Relaxed surfaces of FeS2 (Pnnm)

Miller indices refer to the conventional cell with roughly a = 4.4 Å, b = 5.4 Å, c = 3.4 Å. A slab's termination, or an adsorbate's site, needn't be the most stable one. Unless it was free, the lattice is the bulk crystal's, which may come from another functional.

A (101) slab (10 Fe and 20 S atoms), relaxed in r2SCAN:
30
Lattice="5.4008 0 0 0 5.5723 0 0 0 25.9681" pbc="T T F"
S 4.725 0.105 7.142
S 3.376 2.891 7.142
Fe 5.336 2.109 7.757
Fe 2.765 4.895 7.757
S 2.031 1.436 8.088
S 0.669 4.222 8.088
S 4.735 2.057 9.776
S 3.366 4.843 9.776
Fe 2.71 1.306 10.304
Fe 5.391 4.092 10.304
S 0.67 0.607 10.839
S 2.031 3.393 10.839
S 3.361 1.289 12.44
S 4.74 4.075 12.44
Fe 0 0.576 12.984
Fe 2.7 3.362 12.984
S 0.661 2.65 13.528
S 2.039 5.436 13.528
S 4.731 0.545 15.129
S 3.37 3.332 15.129
Fe 0.01 2.632 15.664
Fe 2.691 5.418 15.664
S 2.035 1.881 16.192
S 0.666 4.668 16.192
S 4.731 2.503 17.88
S 3.37 5.289 17.88
Fe 2.636 1.83 18.212
Fe 0.065 4.616 18.212
S 0.675 1.048 18.826
S 2.025 3.834 18.826

A (010) slab (6 Fe and 12 S atoms), relaxed in r2SCAN:
18
Lattice="3.3794 0 0 0 4.4306 0 0 0 28.9617" pbc="T T F"
S 0 0.89 7.067
Fe 1.69 2.153 7.821
S 0 3.536 8.352
S 1.69 1.327 9.771
Fe 0 0.016 10.427
S 1.69 3.121 11.094
S 0 0.902 12.47
Fe 1.69 2.226 13.132
S 0 3.552 13.791
S 1.69 1.336 15.171
Fe 0 0.011 15.83
S 1.69 3.117 16.492
S 0 0.906 17.868
Fe 1.69 2.231 18.534
S 0 3.542 19.191
S 1.69 1.321 20.61
Fe 0 4.368 21.141
S 1.69 3.105 21.895

A (110) slab (10 Fe and 20 S atoms), relaxed in r2SCAN with the first 13 atoms held:
30
Lattice="3.3794 0 0 0 6.9856 0 0 0 30.4301" pbc="T T F"
S 1.69 0.094 11.872
Fe 0 1.445 12.478
Fe 1.69 4.938 12.478
S 1.69 2.795 13.084
S 0 5.268 13.921
S 0 0.432 14.461
S 1.69 2.904 15.298
Fe 1.69 0.762 15.903
Fe 0 4.255 15.903
S 1.69 5.605 16.509
S 0 1.092 17.346
S 0 3.242 17.886
S 1.69 5.714 18.723
S 0 6.704 7.123
S 0 1.721 7.514
S 1.69 4.265 8.512
Fe 0 5.601 9.036
Fe 1.69 2.171 9.088
S 1.69 6.983 9.684
S 0 2.458 10.491
S 0 4.604 11.055
Fe 0 0.091 19.32
Fe 1.69 3.562 19.33
S 1.69 1.432 19.916
S 0 3.858 20.768
S 0 6.103 21.325
S 1.69 1.532 22.255
Fe 1.69 6.339 22.588
Fe 0 2.955 22.677
S 1.69 4.302 23.352

A (210) slab (24 Fe and 48 S atoms), relaxed in r2SCAN:
72
Lattice="3.3794 0 0 0 23.3499 0 0 0 26.4375" pbc="T T F"
S 1.69 1.569 7.148
S 0 8.185 7.546
S 0 19.87 7.563
S 1.69 12.97 8.019
S 1.69 17.177 8.033
S 1.69 5.463 8.142
Fe 1.69 3.366 8.309
Fe 1.69 15.066 8.323
S 0 9.999 8.508
Fe 0 1.323 8.613
S 0 21.69 8.562
Fe 0 6.663 9.131
Fe 0 18.373 9.14
S 0 3.225 9.572
S 0 14.938 9.614
S 1.69 0.477 10.037
S 1.69 12.239 10.047
S 1.69 7.788 10.096
Fe 1.69 9.988 10.112
S 1.69 19.428 10.115
Fe 1.69 21.618 10.179
S 0 16.828 10.747
S 0 5.21 10.788
Fe 0 1.705 11.161
Fe 0 13.381 11.174
S 0 9.919 11.572
S 0 21.548 11.603
S 1.69 2.803 12.11
S 1.69 14.467 12.136
Fe 1.69 5.038 12.214
Fe 1.69 16.688 12.221
S 1.69 7.263 12.25
S 1.69 18.898 12.268
S 0 0.131 12.738
S 0 11.819 12.731
Fe 0 8.373 13.201
Fe 0 20.021 13.236
S 0 4.913 13.699
S 0 16.575 13.707
Fe 1.69 0.006 14.223
S 1.69 9.496 14.169
Fe 1.69 11.706 14.217
S 1.69 21.131 14.187
S 1.69 2.241 14.327
S 1.69 13.927 14.301
S 0 6.846 14.834
S 0 18.475 14.866
Fe 0 3.339 15.276
Fe 0 15.013 15.264
S 0 23.184 15.649
S 0 11.567 15.69
Fe 1.69 6.776 16.258
S 1.69 8.966 16.322
Fe 1.69 18.406 16.326
S 1.69 20.606 16.341
S 1.69 4.567 16.4
S 1.69 16.155 16.391
S 0 13.456 16.824
S 0 1.819 16.866
Fe 0 10.021 17.298
Fe 0 21.731 17.307
Fe 0 3.721 17.824
S 0 6.704 17.875
S 0 18.395 17.929
Fe 1.69 1.679 18.129
Fe 1.69 13.328 18.115
S 1.69 22.931 18.296
S 1.69 11.217 18.405
S 1.69 15.424 18.418
S 0 8.524 18.875
S 0 20.21 18.891
S 1.69 3.476 19.289
